Relaxed crystal structures

ZrPt5Ga (P4/mmm), relaxed in r2SCAN:
{"group": "P4/mmm", "cell": {"a": 4.005, "c": 7.139}, "sites": [["Zr", "1a", 0, 0, 0], ["Pt", "1c", 0.5, 0.5, 0], ["Pt", "4i", 0, 0.5, 0.2808], ["Ga", "1d", 0.5, 0.5, 0.5]]}

ZrRu3B (Pm-3m), relaxed in r2SCAN:
{"group": "Pm-3m", "cell": {"a": 4.103}, "sites": [["Zr", "1a", 0, 0, 0], ["Ru", "3c", 0, 0.5, 0.5], ["B", "1b", 0.5, 0.5, 0.5]]}

ZrNi5B2 (C2/m), relaxed in r2SCAN:
{"group": "C2/m", "cell": {"a": 8.533, "b": 2.804, "c": 8.284, "beta": 121.67}, "sites": [["Zr", "2d", 0, 0.5, 0.5], ["Ni", "2a", 0, 0, 0], ["Ni", "4i", 0.7907, 0, 0.149], ["Ni", "4i", 0.15, 0, 0.3351], ["B", "4i", 0.4658, 0, 0.1619]]}

ZrMoSb4 (Cm), relaxed in r2SCAN:
{"group": "Cm", "cell": {"a": 10.334, "b": 3.666, "c": 8.505, "beta": 119.39}, "sites": [["Zr", "2a", 0, 0, 0], ["Mo", "2a", 0.3046, 0, 0.3849], ["Sb", "2a", 0.2918, 0, 0.7124], ["Sb", "2a", 0.5614, 0, 0.309], ["Sb", "2a", 0.7586, 0, 0.1026], ["Sb", "2a", 0.9943, 0, 0.6437]]}
